Relaxed surfaces of Pt5AlHg2 (P4/mmm)

Miller indices refer to the conventional cell with roughly a = 4.0 Å, c = 7.7 Å. A slab's termination, or an adsorbate's site, needn't be the most stable one. Unless it was free, the lattice is the bulk crystal's, which may come from another functional.

A (001) slab (2 Al, 4 Hg and 10 Pt atoms), relaxed in r2SCAN with the first 6 atoms held:
16
Lattice="4.0627 0 0 0 4.0627 0 0 0 29.9504" pbc="T T F"
Pt 2.031 0 12.836
Pt 0 2.031 12.836
Hg 0 0 14.975
Hg 2.031 2.031 14.975
Pt 2.031 0 17.114
Pt 0 2.031 17.114
Hg 2.031 2.031 7.213
Pt 2.031 0 9.273
Pt 0 2.031 9.273
Al 2.031 2.031 10.991
Pt 0 0 11.062
Pt 0 0 18.897
Al 2.031 2.031 18.905
Pt 2.031 0 20.668
Pt 0 2.031 20.668
Hg 0 0 22.625

A (213) slab (14 Al, 28 Hg and 70 Pt atoms), relaxed in r2SCAN with the first 40 atoms held:
112
Lattice="9.7403 0 0 3.3892 17.8502 0 0 0 24.6735" pbc="T T F"
Pt 7.379 5.996 10.568
Pt 9.074 14.921 10.568
Pt 5.084 4.583 10.843
Hg 9.954 4.583 10.843
Pt 6.778 13.508 10.843
Hg 11.649 13.508 10.843
Pt 2.788 3.169 11.118
Pt 4.483 12.094 11.118
Pt 7.379 3.222 11.315
Pt 9.074 12.147 11.315
Al 5.084 1.809 11.59
Hg 9.954 1.809 11.59
Al 6.778 10.734 11.59
Hg 11.649 10.734 11.59
Pt 2.788 0.395 11.865
Pt 4.483 9.32 11.865
Pt 7.379 0.448 12.062
Pt 9.074 9.373 12.062
Hg 1.908 7.96 12.337
Pt 6.778 7.96 12.337
Hg 3.603 16.885 12.337
Pt 8.473 16.885 12.337
Pt 4.483 6.546 12.612
Pt 6.177 15.471 12.612
Pt 9.074 6.599 12.808
Pt 10.769 15.524 12.808
Hg 1.908 5.186 13.083
Al 6.778 5.186 13.083
Hg 3.603 14.111 13.083
Al 8.473 14.111 13.083
Pt 4.483 3.772 13.358
Pt 6.177 12.697 13.358
Pt 9.074 3.825 13.555
Pt 10.769 12.75 13.555
Hg 1.908 2.412 13.83
Pt 6.778 2.412 13.83
Hg 3.603 11.337 13.83
Pt 8.473 11.337 13.83
Pt 4.483 0.998 14.105
Pt 6.177 9.923 14.105
Hg 2.045 9.695 7.248
Hg 7.872 6.775 7.262
Al 1.865 0.153 7.451
Pt 10.555 7.29 7.484
Hg 10.04 15.634 7.477
Hg 8.872 9.605 7.677
Pt 12.802 16.838 7.669
Pt 3.312 6.384 7.881
Pt 5.286 15.336 7.938
Pt 7.456 16.904 7.911
Pt 5.433 7.978 8.025
Hg 7.756 1.046 8.171
Pt 1.188 4.765 8.301
Pt 2.815 14.213 8.285
Hg 8.229 3.928 8.436
Pt 5.755 5.323 8.367
Hg 10.063 12.618 8.386
Pt 7.676 14.199 8.35
Pt 0.688 2.125 8.484
Al 3.508 3.956 8.741
Al 5.195 12.919 8.76
Pt 2.875 11.615 8.905
Pt 3.299 1.425 9.07
Pt 7.521 11.549 9.083
Pt 5.716 2.602 9.15
Pt 5.164 10.327 9.151
Pt 3.038 8.634 9.643
Pt 4.561 17.584 9.813
Pt 7.317 8.847 9.878
Pt 9.043 17.814 9.867
Hg 9.847 7.553 10.043
Hg 11.494 16.408 10.063
Al 6.771 16.19 10.189
Al 5.103 7.224 10.286
Pt 2.731 5.993 10.458
Pt 4.458 14.896 10.486
Pt 9.099 1.023 14.187
Pt 10.825 9.927 14.215
Al 8.454 8.696 14.387
Al 10.175 17.58 14.484
Hg 3.71 8.367 14.631
Hg 5.452 17.362 14.61
Pt 6.24 7.073 14.795
Pt 7.903 15.956 14.807
Pt 12.385 16.186 14.86
Pt 10.518 7.286 15.03
Pt 8.392 5.592 15.523
Pt 7.841 13.318 15.523
Pt 6.036 4.37 15.591
Pt 10.258 14.495 15.603
Pt 0.941 4.304 15.768
Al 8.362 3.001 15.913
Al 10.049 11.964 15.932
Hg 5.328 11.992 16.238
Pt 3.128 13.795 16.189
Pt 5.881 1.721 16.323
Hg 3.494 3.302 16.288
Pt 7.802 10.597 16.307
Pt 1.001 1.707 16.388
Pt 2.628 11.155 16.372
Hg 5.801 14.874 16.502
Pt 8.123 7.942 16.648
Pt 8.271 0.583 16.735
Pt 10.245 9.536 16.793
Pt 9.49 16.866 16.762
Hg 4.684 6.315 16.997
Pt 4.144 16.932 17.004
Hg 3.517 0.286 17.196
Pt 3.002 8.63 17.189
Al 11.692 15.767 17.222
Hg 1.772 6.225 17.426
Hg 5.684 9.144 17.411

A (113) slab (12 Al, 24 Hg and 60 Pt atoms), relaxed in r2SCAN:
96
Lattice="5.7456 0 0 0 23.3356 0 0 0 25.8392" pbc="T T F"
Hg 2.873 3.406 7.045
Hg 0 3.481 7.172
Pt 1.454 5.739 7.879
Pt 4.291 5.739 7.879
Pt 2.873 7.961 8.085
Pt 1.433 16.903 8.106
Pt 4.313 16.903 8.106
Al 0 7.907 8.221
Hg 2.873 12.581 8.223
Pt 1.389 10.096 8.315
Pt 4.357 10.096 8.315
Pt 0 19.088 8.321
Hg 0 0.334 8.397
Hg 2.873 0.386 8.499
Al 2.873 19.042 8.515
Hg 0 12.488 8.676
Pt 1.479 21.245 8.661
Pt 4.266 21.245 8.661
Pt 1.42 2.595 9.463
Pt 4.325 2.595 9.463
Pt 1.474 14.617 9.614
Pt 4.272 14.617 9.614
Al 2.873 5.156 9.995
Pt 0 4.955 10.054
Al 0 17.017 10.248
Pt 1.455 7.341 10.291
Pt 4.29 7.341 10.291
Pt 2.873 16.84 10.368
Hg 2.873 10.429 10.664
Pt 1.419 19.204 10.677
Pt 4.326 19.204 10.677
Hg 0 10.122 10.762
Hg 0 21.872 11.032
Hg 2.873 21.992 10.983
Pt 2.873 3.285 11.636
Pt 1.414 12.701 11.654
Pt 4.332 12.701 11.654
Pt 1.43 1.001 11.806
Pt 4.316 1.001 11.806
Al 0 3.149 11.803
Pt 0 15.019 11.837
Al 2.873 14.827 11.966
Pt 1.414 5.434 12.35
Pt 4.332 5.434 12.35
Hg 2.873 7.985 12.638
Pt 1.444 17.168 12.623
Pt 4.302 17.168 12.623
Hg 0 7.885 12.76
Hg 2.873 19.689 13.079
Pt 1.429 10.405 13.216
Pt 4.317 10.405 13.216
Hg 0 19.589 13.202
Pt 1.459 22.14 13.49
Pt 4.287 22.14 13.49
Al 0 12.747 13.873
Al 2.873 1.089 14.037
Pt 1.443 3.237 14.033
Pt 4.302 3.237 14.033
Pt 2.873 12.554 14.002
Pt 0 0.953 14.203
Pt 1.459 14.873 14.185
Pt 4.286 14.873 14.185
Hg 2.873 5.702 14.807
Hg 0 5.581 14.856
Hg 2.873 17.452 15.077
Pt 1.453 8.37 15.163
Pt 4.292 8.37 15.163
Hg 0 17.145 15.175
Pt 0 10.733 15.471
Pt 1.417 20.232 15.548
Pt 4.328 20.232 15.548
Al 2.873 10.557 15.592
Al 0 22.418 15.845
Pt 2.873 22.618 15.785
Pt 1.399 12.956 16.226
Pt 4.346 12.956 16.226
Pt 1.452 1.643 16.376
Pt 4.293 1.643 16.376
Pt 1.394 6.329 17.179
Pt 4.352 6.329 17.179
Hg 2.873 15.086 17.163
Hg 0 3.852 17.34
Al 0 8.531 17.324
Hg 2.873 3.904 17.442
Pt 2.873 8.485 17.518
Pt 1.484 17.478 17.524
Pt 4.261 17.478 17.524
Hg 0 14.993 17.616
Al 2.873 19.667 17.618
Pt 1.44 10.671 17.733
Pt 4.305 10.671 17.733
Pt 0 19.613 17.754
Pt 1.418 21.835 17.96
Pt 4.327 21.835 17.96
Hg 2.873 0.757 18.667
Hg 0 0.832 18.794

A (223) slab (9 Al, 18 Hg and 45 Pt atoms), relaxed in r2SCAN with the first 28 atoms held:
72
Lattice="5.7456 0 0 2.8728 17.9366 0 0 0 25.3255" pbc="T T F"
Pt 4.309 12.913 10.657
Pt 7.182 12.913 10.657
Hg 2.873 10.347 10.889
Hg 5.746 10.347 10.889
Pt 1.436 7.781 11.121
Pt 4.309 7.781 11.121
Pt 2.873 5.517 11.519
Al 5.746 5.517 11.519
Pt 1.436 3.254 11.917
Pt 4.309 3.254 11.917
Hg 2.873 0.688 12.149
Hg 5.746 0.688 12.149
Pt 4.309 16.059 12.381
Pt 7.182 16.059 12.381
Al 2.873 13.796 12.779
Pt 5.746 13.796 12.779
Pt 4.309 11.532 13.177
Pt 7.182 11.532 13.177
Hg 2.873 8.966 13.409
Hg 5.746 8.966 13.409
Pt 1.436 6.4 13.641
Pt 4.309 6.4 13.641
Al 2.873 4.137 14.038
Pt 5.746 4.137 14.038
Pt 1.436 1.874 14.436
Pt 4.309 1.874 14.436
Hg 2.873 17.244 14.668
Hg 5.746 17.244 14.668
Hg 2.874 1.259 5.327
Hg 5.746 8.239 6.424
Pt 1.388 0.499 7.545
Pt 4.361 0.497 7.546
Hg 5.745 11.594 7.829
Pt 5.746 16.248 7.923
Hg 5.745 2.834 7.996
Al 2.874 16.329 8.006
Hg 2.873 11.575 8.072
Pt 4.314 14.047 8.19
Pt 7.179 14.047 8.189
Pt 1.468 9.16 8.657
Pt 4.275 9.158 8.656
Pt 5.746 6.892 8.929
Al 2.872 6.942 9.14
Hg 2.873 2.181 9.442
Pt 4.327 4.694 9.449
Pt 1.417 4.694 9.45
Pt 4.325 17.463 10.016
Pt 7.164 17.462 10.016
Pt 2.873 15.158 10.238
Al 5.745 15.164 10.281
Pt 4.3 14.76 14.838
Pt 7.191 14.76 14.838
Al 5.745 12.503 15.246
Pt 2.872 12.499 15.291
Pt 4.324 10.182 15.525
Pt 7.168 10.18 15.524
Pt 1.458 4.977 16.11
Pt 4.289 4.976 16.112
Hg 5.746 7.482 16.151
Al 5.746 2.742 16.438
Pt 2.872 2.78 16.58
Pt 1.408 0.537 16.875
Pt 4.34 0.539 16.876
Pt 4.321 13.624 17.323
Pt 7.17 13.625 17.324
Hg 2.874 6.89 17.505
Al 2.873 11.351 17.541
Hg 2.874 16.079 17.535
Pt 5.747 11.412 17.61
Hg 5.746 16.1 17.72
Pt 1.488 9.23 17.971
Pt 4.258 9.231 17.97

A (001) slab (4 Al, 8 Hg and 20 Pt atoms), relaxed in r2SCAN:
32
Lattice="5.7456 0 0 0 5.7456 0 0 0 29.9504" pbc="T T F"
Hg 2.873 0 7.189
Hg 0 0 7.392
Pt 1.478 1.47 9.278
Pt 4.267 1.47 9.278
Pt 1.478 4.276 9.278
Pt 4.267 4.276 9.278
Pt 0 0 11.028
Al 0 2.873 10.991
Al 2.873 0 11.067
Pt 2.873 2.873 11.063
Pt 1.422 1.44 12.833
Pt 4.323 1.44 12.833
Pt 1.422 4.306 12.833
Pt 4.323 4.306 12.833
Hg 2.873 0 14.949
Hg 0 0 14.98
Hg 0 2.873 15.001
Hg 2.873 2.873 14.97
Pt 1.45 1.433 17.118
Pt 4.295 1.433 17.118
Pt 1.45 4.313 17.118
Pt 4.295 4.313 17.118
Pt 0 0 18.887
Al 0 2.873 18.883
Pt 2.873 2.873 18.923
Al 2.873 0 18.959
Pt 1.394 1.403 20.672
Pt 4.351 1.403 20.672
Pt 1.394 4.343 20.672
Pt 4.351 4.343 20.672
Hg 2.873 2.873 22.559
Hg 0 2.873 22.762

A (112) slab (5 Al, 10 Hg and 25 Pt atoms), relaxed in r2SCAN:
40
Lattice="5.7456 0 0 0 9.7403 0 0 0 23.7028" pbc="T T F"
Hg 2.873 3.12 6.681
Hg 0 3.062 6.885
Pt 1.405 0.405 7.241
Pt 4.341 0.405 7.241
Pt 2.873 7.864 7.31
Pt 1.463 5.592 7.371
Pt 4.283 5.592 7.371
Al 0 7.927 7.452
Hg 2.873 1.577 9.404
Hg 0 1.519 9.458
Pt 0 6.313 9.534
Al 2.873 6.315 9.548
Pt 1.465 8.611 9.562
Pt 4.281 8.611 9.562
Pt 1.425 4.023 9.658
Pt 4.321 4.023 9.658
Pt 1.424 6.938 11.784
Pt 4.321 6.938 11.784
Pt 1.424 2.375 11.919
Pt 4.321 2.375 11.919
Al 0 4.656 11.851
Pt 2.873 4.656 11.851
Hg 0 9.527 11.851
Hg 2.873 9.527 11.851
Pt 1.425 5.29 14.045
Pt 4.321 5.29 14.045
Pt 1.465 0.702 14.14
Pt 4.281 0.702 14.14
Pt 0 3 14.169
Al 2.873 2.998 14.154
Hg 0 7.793 14.245
Hg 2.873 7.736 14.299
Al 0 1.386 16.251
Pt 1.463 3.721 16.332
Pt 4.283 3.721 16.332
Pt 2.873 1.449 16.392
Pt 1.405 8.908 16.462
Pt 4.341 8.908 16.462
Hg 0 6.251 16.818
Hg 2.873 6.193 17.022

A (101) slab (6 Al, 12 Hg and 30 Pt atoms), relaxed in r2SCAN:
48
Lattice="8.1255 0 0 0 8.8525 0 0 0 25.0488" pbc="T T F"
Hg 6.38 0.838 7.382
Hg 7.847 3.496 7.488
Al 2.067 7.717 7.508
Hg 2.896 3.022 7.699
Pt 0.932 1.024 7.826
Pt 3.786 0.538 8.072
Pt 1.819 5.426 8.349
Pt 6.114 5.483 8.459
Pt 8.008 7.317 8.603
Pt 3.968 6.893 8.957
Pt 3.999 4.378 9.822
Pt 5.953 8.487 9.882
Pt 8.044 4.582 10.047
Pt 1.929 8.514 10.006
Hg 8.048 1.751 10.388
Hg 4.037 1.742 10.56
Al 2.029 6.053 10.834
Al 5.955 6.051 10.881
Pt 7.994 7.539 11.507
Pt 1.948 3.526 11.646
Pt 6.009 3.508 11.663
Pt 3.967 7.777 11.705
Pt 3.984 5.172 12.385
Hg 6.057 0.663 12.483
Hg 1.994 0.731 12.566
Pt 8.047 5.075 12.664
Pt 8.03 2.47 13.343
Pt 1.947 6.738 13.386
Pt 6.011 6.721 13.403
Pt 3.931 2.708 13.542
Al 1.893 4.196 14.168
Al 6.092 4.194 14.215
Hg 8.1 8.505 14.489
Hg 3.986 8.496 14.661
Pt 5.992 1.733 15.043
Pt 3.981 5.665 15.002
Pt 1.891 1.76 15.167
Pt 8.062 5.868 15.227
Pt 8.031 3.354 16.092
Pt 3.945 2.93 16.446
Pt 2.051 4.764 16.59
Pt 5.882 4.821 16.7
Pt 7.849 0.856 16.977
Pt 4.995 0.37 17.223
Hg 6.958 7.225 17.35
Al 6.13 2.53 17.54
Hg 3.784 6.751 17.561
Hg 2.317 0.557 17.667

A (114) slab (7 Al, 14 Hg and 35 Pt atoms), relaxed in r2SCAN:
56
Lattice="5.7456 0 0 0 13.9251 0 0 0 25.2932" pbc="T T F"
Hg 2.873 11.738 7.344
Pt 1.398 2.239 7.476
Pt 4.348 2.239 7.476
Hg 0 8.639 7.63
Pt 0 4.443 7.872
Hg 0 11.405 7.85
Al 2.873 4.292 8.033
Pt 1.533 6.502 8.476
Pt 4.213 6.502 8.476
Pt 1.437 13.694 8.758
Pt 4.309 13.694 8.758
Hg 2.873 9.087 9.141
Pt 2.873 1.849 9.645
Al 0 1.905 9.612
Pt 1.406 4.113 10.189
Pt 4.339 4.113 10.189
Pt 1.458 11.372 10.334
Pt 4.288 11.372 10.334
Hg 0 6.928 10.783
Hg 2.873 6.692 10.949
Pt 0 13.545 11.067
Al 2.873 13.536 11.076
Pt 1.421 1.814 11.897
Pt 4.325 1.814 11.897
Pt 1.437 9.113 11.911
Pt 4.309 9.113 11.911
Hg 0 4.293 12.647
Hg 2.873 4.293 12.647
Al 0 11.256 12.647
Pt 2.873 11.256 12.647
Pt 1.421 6.772 13.396
Pt 4.325 6.772 13.396
Pt 1.437 13.398 13.383
Pt 4.309 13.398 13.383
Pt 0 8.966 14.226
Al 2.873 8.975 14.217
Hg 2.873 1.894 14.345
Hg 0 1.658 14.51
Pt 1.458 11.139 14.96
Pt 4.288 11.139 14.96
Pt 1.406 4.473 15.105
Pt 4.339 4.473 15.105
Pt 2.873 6.737 15.648
Al 0 6.681 15.682
Hg 2.873 13.424 16.152
Pt 1.437 8.817 16.535
Pt 4.309 8.817 16.535
Pt 1.533 2.083 16.818
Pt 4.213 2.083 16.818
Al 2.873 4.294 17.261
Pt 0 4.143 17.421
Hg 0 11.106 17.443
Hg 0 13.872 17.663
Pt 1.398 6.347 17.817
Pt 4.348 6.347 17.817
Hg 2.873 10.773 17.949

A (223) slab (9 Al, 18 Hg and 45 Pt atoms), relaxed in r2SCAN with the first 24 atoms held:
72
Lattice="5.7456 0 0 2.8728 17.9366 0 0 0 25.1595" pbc="T T F"
Pt 4.309 11.532 10.889
Pt 7.182 11.532 10.889
Hg 2.873 8.966 11.121
Hg 5.746 8.966 11.121
Pt 1.436 6.4 11.353
Pt 4.309 6.4 11.353
Al 2.873 4.137 11.751
Pt 5.746 4.137 11.751
Pt 1.436 1.874 12.149
Pt 4.309 1.874 12.149
Hg 2.873 17.244 12.381
Hg 5.746 17.244 12.381
Pt 4.309 14.678 12.613
Pt 7.182 14.678 12.613
Pt 2.873 12.415 13.011
Al 5.746 12.415 13.011
Pt 4.309 10.152 13.409
Pt 7.182 10.152 13.409
Hg 2.873 7.586 13.641
Hg 5.746 7.586 13.641
Pt 1.436 5.02 13.872
Pt 4.309 5.02 13.872
Pt 2.873 2.757 14.27
Al 5.746 2.757 14.27
Hg 2.874 1.698 6.767
Hg 5.746 1.686 6.786
Pt 1.384 4.124 7.347
Pt 4.366 4.126 7.348
Pt 4.348 17.253 7.669
Pt 7.143 17.253 7.668
Hg 2.872 10.245 8.097
Pt 2.872 15.031 8.067
Al 5.746 15.065 8.186
Hg 5.745 10.293 8.37
Pt 4.272 12.799 8.434
Pt 7.217 12.798 8.433
Pt 1.412 7.826 8.939
Pt 4.333 7.826 8.939
Pt 2.873 5.539 9.108
Al 5.747 5.614 9.114
Hg 2.873 0.74 9.721
Hg 5.746 0.745 9.748
Pt 1.465 3.219 9.758
Pt 4.28 3.218 9.759
Pt 4.288 16.065 10.199
Pt 7.202 16.065 10.2
Al 2.873 13.79 10.496
Pt 5.746 13.781 10.479
Pt 1.408 0.484 14.564
Pt 4.338 0.483 14.564
Hg 2.873 15.815 15.041
Hg 5.745 15.851 15.021
Pt 4.331 13.375 15.058
Pt 7.161 13.375 15.058
Al 2.873 11.16 15.36
Pt 5.746 11.085 15.503
Pt 1.392 8.621 15.982
Pt 4.35 8.623 15.98
Pt 1.407 3.723 16.323
Pt 4.34 3.722 16.323
Hg 2.873 6.202 16.362
Al 2.873 1.439 16.572
Pt 5.746 1.499 16.707
Hg 5.745 6.185 16.736
Pt 4.337 17.215 17.112
Pt 7.155 17.215 17.112
Pt 2.871 10.166 17.573
Pt 4.352 12.366 17.574
Pt 7.138 12.367 17.575
Al 5.745 10.071 17.671
Hg 5.745 14.841 17.917
Hg 2.873 14.776 18.006

A (113) slab (6 Al, 12 Hg and 30 Pt atoms), relaxed in r2SCAN with the first 20 atoms held:
48
Lattice="5.7456 0 0 2.8728 11.6678 0 0 0 25.2275" pbc="T T F"
Pt 4.309 7.572 10.371
Pt 7.182 7.572 10.371
Hg 2.873 10.075 10.983
Hg 5.746 10.075 10.983
Pt 1.436 0.91 11.595
Pt 4.309 0.91 11.595
Pt 2.873 3.18 11.951
Al 5.746 3.18 11.951
Pt 1.436 5.45 12.308
Pt 4.309 5.45 12.308
Hg 2.873 7.953 12.92
Hg 5.746 7.953 12.92
Pt 4.309 10.456 13.531
Pt 7.182 10.456 13.531
Al 2.873 1.058 13.888
Pt 5.746 1.058 13.888
Pt 1.436 3.328 14.244
Pt 4.309 3.328 14.244
Hg 2.873 5.831 14.856
Hg 5.746 5.831 14.856
Hg 2.874 3.246 6.867
Hg 5.746 3.28 7.168
Pt 1.486 5.516 7.891
Pt 4.26 5.518 7.891
Pt 2.872 7.736 8.065
Al 5.747 7.633 8.224
Hg 5.746 0.547 8.456
Pt 4.37 9.832 8.538
Pt 7.124 9.836 8.538
Hg 2.873 0.621 8.809
Pt 1.435 2.909 9.639
Pt 4.314 2.907 9.638
Al 2.873 5.225 10.098
Pt 5.746 5.202 10.085
Pt 4.29 8.449 15.413
Pt 7.202 8.45 15.413
Pt 5.746 10.808 15.73
Al 2.873 10.794 15.763
Pt 1.449 1.393 16.231
Pt 4.295 1.393 16.232
Hg 5.746 3.722 17.065
Hg 2.872 3.687 17.327
Pt 4.344 6.265 17.274
Pt 7.146 6.267 17.274
Al 5.745 8.49 17.554
Pt 2.874 8.432 17.743
Pt 4.274 10.676 17.893
Pt 7.218 10.676 17.893

A (214) slab (8 Al, 16 Hg and 40 Pt atoms), relaxed in r2SCAN with the first 22 atoms held:
64
Lattice="9.0846 0 0 3.6338 10.7089 0 0 0 24.8955" pbc="T T F"
Pt 4.542 7.483 10.563
Pt 5.451 2.998 10.996
Hg 4.542 0.194 11.113
Al 6.359 5.549 11.113
Pt 7.268 8.099 11.231
Pt 8.176 3.615 11.663
Hg 7.268 0.811 11.781
Pt 9.085 6.165 11.781
Pt 9.993 8.716 11.898
Pt 1.817 4.231 12.331
Hg 0.908 1.427 12.448
Al 2.725 6.782 12.448
Pt 3.634 9.332 12.565
Pt 4.542 4.848 12.998
Hg 3.634 2.044 13.115
Pt 5.451 7.398 13.115
Pt 6.359 9.949 13.232
Pt 7.268 5.465 13.665
Hg 6.359 2.66 13.782
Al 8.176 8.015 13.782
Pt 9.085 10.565 13.899
Pt 9.993 6.081 14.332
Al 8.407 1.954 7.507
Pt 9.25 4.376 7.623
Hg 3.515 7.553 7.687
Pt 1.903 2.384 7.824
Hg 6.325 8.362 7.869
Pt 4.508 10.622 7.886
Pt 2.826 4.854 7.971
Pt 3.666 0.47 8.437
Al 4.517 2.96 8.582
Pt 5.459 5.71 8.644
Pt 6.336 1.026 8.809
Hg 8.974 8.932 8.778
Pt 7.029 3.615 8.874
Pt 8.057 6.245 9.24
Hg 11.646 9.594 9.572
Pt 9.066 1.796 9.835
Pt 10.797 6.866 9.801
Al 10.029 4.342 9.924
Pt 2.695 2.374 10.409
Hg 5.439 10.125 10.425
Pt 3.612 4.968 10.484
Pt 10.9 8.613 14.433
Pt 8.241 0.497 14.487
Hg 9.364 3.388 14.56
Al 4.429 9.113 14.891
Pt 3.599 6.591 14.994
Pt 1.802 0.819 15.34
Pt 6.396 7.201 15.666
Pt 4.517 1.557 15.813
Hg 5.076 4.387 15.897
Pt 7.452 9.732 15.906
Pt 9.088 7.727 16.286
Al 10.014 10.41 16.29
Pt 6.961 2.321 16.43
Pt 11.672 8.506 16.948
Hg 7.794 5.253 17.016
Hg 10.852 5.511 17.01
Pt 8.725 0.441 17.099
Pt 5.172 9.294 17.137
Pt 9.37 3.05 17.217
Hg 2.891 2.781 17.479
Hg 4.565 6.688 17.887

A (214) slab (8 Al, 16 Hg and 40 Pt atoms), relaxed in r2SCAN with the first 24 atoms held:
64
Lattice="9.0846 0 0 3.6338 10.7089 0 0 0 24.7783" pbc="T T F"
Pt 3.634 4.932 10.446
Hg 5.451 10.287 10.446
Pt 4.542 7.483 10.563
Pt 5.451 2.998 10.996
Hg 4.542 0.194 11.113
Al 6.359 5.549 11.113
Pt 7.268 8.099 11.231
Pt 8.176 3.615 11.663
Hg 7.268 0.811 11.781
Pt 9.085 6.165 11.781
Pt 9.993 8.716 11.898
Pt 1.817 4.231 12.331
Hg 0.908 1.427 12.448
Al 2.725 6.782 12.448
Pt 3.634 9.332 12.565
Pt 4.542 4.848 12.998
Hg 3.634 2.044 13.115
Pt 5.451 7.398 13.115
Pt 6.359 9.949 13.232
Pt 7.268 5.465 13.665
Hg 6.359 2.66 13.782
Al 8.176 8.015 13.782
Pt 9.085 10.565 13.899
Pt 9.993 6.081 14.332
Hg 9.951 6.87 6.925
Al 8.377 1.901 7.476
Pt 9.188 4.33 7.55
Hg 3.619 7.651 7.616
Pt 1.899 2.419 7.84
Pt 2.796 4.944 7.938
Hg 6.36 8.406 7.939
Pt 4.539 10.643 7.879
Pt 3.702 0.547 8.432
Al 4.484 3.05 8.579
Pt 5.487 5.74 8.645
Pt 6.352 1.06 8.828
Hg 9.004 9.031 8.782
Pt 7.032 3.628 8.893
Pt 8.109 6.288 9.22
Hg 11.694 9.624 9.58
Pt 9.063 1.845 9.809
Al 10.04 4.374 9.887
Pt 10.883 6.898 9.893
Pt 2.686 2.385 10.425
Pt 10.92 8.607 14.437
Pt 8.237 0.504 14.47
Hg 9.331 3.406 14.51
Al 4.472 9.182 14.884
Pt 3.635 6.619 15.012
Pt 1.812 0.913 15.355
Pt 6.391 7.172 15.68
Pt 4.537 1.53 15.813
Hg 5.175 4.456 15.885
Pt 7.398 9.706 15.875
Pt 9.071 7.722 16.293
Al 9.991 10.344 16.291
Pt 7 2.241 16.428
Pt 11.681 8.412 16.944
Hg 7.849 5.167 16.973
Hg 10.858 5.577 17.004
Pt 8.73 0.301 17.075
Pt 9.454 2.911 17.122
Pt 5.148 9.153 17.128
Hg 3 3.016 17.341
